Relaxed structures from a DFT study of atomic Br adsorbed on bare CoSi2(111), ending in a Si-Co-Si trilayer

They can include metastable forms and reference structures, such as a clean host or a free molecule. Learned potentials proposed many of the starting structures, and made any amorphous part.

A slab (BrCo27Si54), relaxed in rev-vdW-DF2 with the first 27 atoms held:
82
Lattice="11.3464 0 0 -5.6732 9.8263 0 0 0 25.195" pbc="T T F"
Si 0 0 5.039
Si 3.782 0 5.039
Si 7.564 0 5.039
Si -1.891 3.275 5.039
Si 1.891 3.275 5.039
Si 5.673 3.275 5.039
Si -3.782 6.551 5.039
Si 0 6.551 5.039
Si 3.782 6.551 5.039
Co 0 2.184 5.811
Co 3.782 2.184 5.811
Co 7.565 2.184 5.811
Co -1.891 5.459 5.811
Co 1.891 5.459 5.811
Co 5.673 5.459 5.811
Co -3.782 8.735 5.811
Co 0 8.735 5.811
Co 3.782 8.735 5.811
Si 1.891 1.091 6.583
Si 5.673 1.091 6.583
Si 9.455 1.091 6.583
Si 0 4.367 6.583
Si 3.782 4.367 6.583
Si 7.564 4.367 6.583
Si -1.891 7.642 6.583
Si 1.891 7.642 6.583
Si 5.673 7.642 6.583
Si -0.001 2.184 8.105
Si 3.796 2.187 8.101
Si 7.569 2.184 8.097
Si 5.699 5.443 8.102
Si -1.889 5.454 8.097
Si 1.882 5.455 8.109
Si -3.779 8.72 8.101
Si 0.002 8.733 8.097
Si 3.78 8.744 8.109
Co 1.897 1.088 8.899
Co 5.681 1.09 8.908
Co 9.457 1.111 8.943
Co -0.016 4.356 8.943
Co 3.796 4.373 8.902
Co 7.589 4.353 8.938
Co -1.886 7.636 8.908
Co 1.889 7.643 8.915
Co 5.674 7.627 8.902
Si 1.901 3.275 9.679
Si 5.681 3.272 9.724
Si -3.776 6.545 9.724
Si 0.002 6.549 9.728
Si 3.783 6.55 9.722
Si -5.668 9.817 9.68
Si -1.875 9.817 9.703
Si 1.894 9.825 9.728
Si -1.891 3.275 9.803
Si 1.953 1.056 11.198
Si 5.674 1.082 11.213
Si 3.79 4.368 11.213
Si -1.883 7.646 11.213
Si 1.894 7.64 11.229
Si 5.676 7.634 11.213
Si 9.466 1.105 11.259
Si -0.006 4.35 11.259
Si 7.58 4.357 11.253
Co 1.906 3.256 11.979
Co 5.669 3.286 12.04
Co 0.011 6.537 12.044
Co 3.788 6.547 12.037
Co 7.553 6.548 12.04
Co -5.65 9.822 11.979
Co -1.865 9.811 12.026
Co 1.908 9.823 12.044
Co 9.434 3.287 12.193
Si 0.095 2.129 12.67
Si 7.473 2.142 12.703
Si 3.788 2.17 12.713
Si 1.908 5.45 12.704
Si 5.658 5.468 12.732
Si -1.9 5.558 12.703
Si -3.768 8.735 12.713
Si 0.013 8.726 12.743
Si 3.798 8.723 12.704
Br -1.172 2.859 14.57

A slab (BrCo27Si54), relaxed in vdW-DF2 with the first 27 atoms held:
82
Lattice="11.6053 0 0 -5.8027 10.0505 0 0 0 25.77" pbc="T T F"
Si 0 0 5.154
Si 3.869 0 5.154
Si 7.737 0 5.154
Si -1.934 3.35 5.154
Si 1.934 3.35 5.154
Si 5.802 3.35 5.154
Si -3.869 6.7 5.154
Si 0 6.7 5.154
Si 3.869 6.7 5.154
Co 0 2.234 5.944
Co 3.869 2.234 5.944
Co 7.737 2.234 5.944
Co -1.934 5.584 5.944
Co 1.934 5.584 5.944
Co 5.802 5.584 5.944
Co -3.869 8.934 5.944
Co 0 8.934 5.944
Co 3.869 8.934 5.944
Si 1.934 1.116 6.733
Si 5.802 1.116 6.733
Si 9.671 1.116 6.733
Si 0 4.466 6.733
Si 3.869 4.466 6.733
Si 7.737 4.466 6.733
Si -1.934 7.817 6.733
Si 1.934 7.817 6.733
Si 5.802 7.817 6.733
Si 0.006 2.229 8.287
Si 3.885 2.24 8.28
Si 7.743 2.234 8.276
Si -1.932 5.577 8.276
Si 1.925 5.578 8.288
Si 5.831 5.567 8.279
Si -3.866 8.916 8.28
Si 0.002 8.932 8.277
Si 3.868 8.944 8.288
Co 1.946 1.109 9.104
Co 5.811 1.117 9.117
Co 3.882 4.476 9.108
Co 7.762 4.452 9.149
Co -1.93 7.809 9.117
Co 1.933 7.817 9.125
Co 5.801 7.8 9.108
Co 9.675 1.136 9.154
Co -0.015 4.454 9.154
Si 1.946 3.348 9.913
Si -5.795 10.041 9.913
Si -1.914 10.039 9.94
Si -1.934 3.35 10.045
Si 5.808 3.349 9.962
Si -3.865 6.696 9.962
Si 0.003 6.699 9.967
Si 3.869 6.699 9.968
Si 1.937 10.048 9.967
Si 2.014 1.07 11.46
Si 5.811 1.109 11.482
Si 9.688 1.131 11.53
Si -0.004 4.445 11.53
Si 3.876 4.468 11.478
Si 7.755 4.456 11.521
Si -1.924 7.813 11.482
Si 1.939 7.814 11.499
Si 5.805 7.809 11.478
Co 1.951 3.324 12.258
Co 5.798 3.364 12.324
Co 0.015 6.679 12.33
Co 3.876 6.695 12.33
Co 7.722 6.697 12.324
Co -5.772 10.048 12.258
Co -1.893 10.026 12.308
Co 1.959 10.047 12.33
Co 9.651 3.361 12.46
Si 0.101 2.175 12.982
Si 3.873 2.214 13.033
Si 7.632 2.188 13.026
Si 1.957 5.572 13.027
Si -1.948 5.696 13.026
Si -3.85 8.939 13.033
Si 3.89 8.919 13.027
Si 5.783 5.594 13.057
Si 0.022 8.921 13.065
Br -1.106 2.87 15.004

A slab (BrCo27Si54), relaxed in RPBE with the first 27 atoms held:
82
Lattice="11.4353 0 0 -5.7177 9.9033 0 0 0 25.3925" pbc="T T F"
Si 0 0 5.079
Si 3.812 0 5.079
Si 7.624 0 5.079
Si -1.905 3.301 5.079
Si 1.905 3.301 5.079
Si 5.717 3.301 5.079
Si -3.812 6.602 5.079
Si 0 6.602 5.079
Si 3.812 6.602 5.079
Co 0 2.201 5.856
Co 3.812 2.201 5.856
Co 7.624 2.201 5.856
Co -1.906 5.502 5.856
Co 1.905 5.502 5.856
Co 5.717 5.502 5.856
Co -3.812 8.803 5.856
Co 0 8.803 5.856
Co 3.812 8.803 5.856
Si 1.905 1.1 6.635
Si 5.717 1.1 6.635
Si 9.529 1.1 6.635
Si 0 4.401 6.635
Si 3.812 4.401 6.635
Si 7.624 4.401 6.635
Si -1.906 7.702 6.635
Si 1.905 7.702 6.635
Si 5.717 7.702 6.635
Si -0.002 2.202 8.168
Si 3.827 2.204 8.165
Si 7.625 2.201 8.159
Si -1.905 5.5 8.159
Si 1.894 5.499 8.173
Si 5.747 5.484 8.166
Si -3.808 8.788 8.165
Si 0 8.803 8.159
Si 3.808 8.814 8.173
Co 1.911 1.097 8.97
Co 5.725 1.099 8.977
Co 9.529 1.122 9.016
Co -0.02 4.39 9.016
Co 3.826 4.407 8.968
Co 7.652 4.385 9.009
Co -1.901 7.697 8.977
Co 1.902 7.705 8.983
Co 5.719 7.686 8.968
Si 1.916 3.302 9.735
Si 5.722 9.893 9.735
Si 5.726 3.297 9.791
Si -3.804 6.596 9.791
Si 0.001 6.602 9.798
Si 3.811 6.602 9.783
Si -1.89 9.893 9.774
Si 1.906 9.902 9.798
Si -1.906 3.301 9.883
Si 1.968 1.064 11.289
Si 5.718 1.091 11.299
Si 9.534 1.115 11.348
Si -0.011 4.389 11.348
Si 3.822 4.404 11.296
Si 7.64 4.391 11.342
Si -1.899 7.706 11.299
Si 1.905 7.702 11.313
Si 5.72 7.691 11.296
Co 1.918 3.283 12.049
Co -5.697 9.901 12.05
Co 7.638 -0.001 12.135
Co 5.714 3.312 12.124
Co 0.007 6.589 12.134
Co 3.817 6.599 12.115
Co 7.612 6.599 12.125
Co -1.882 9.889 12.116
Co 9.509 3.312 12.309
Si 0.086 2.151 12.728
Si 3.818 2.191 12.773
Si 7.533 2.163 12.775
Si 1.925 5.495 12.757
Si 5.701 5.511 12.796
Si -1.919 5.598 12.775
Si -3.8 8.802 12.773
Si 0.012 8.795 12.812
Si 3.826 8.79 12.757
Br -1.09 2.829 14.702
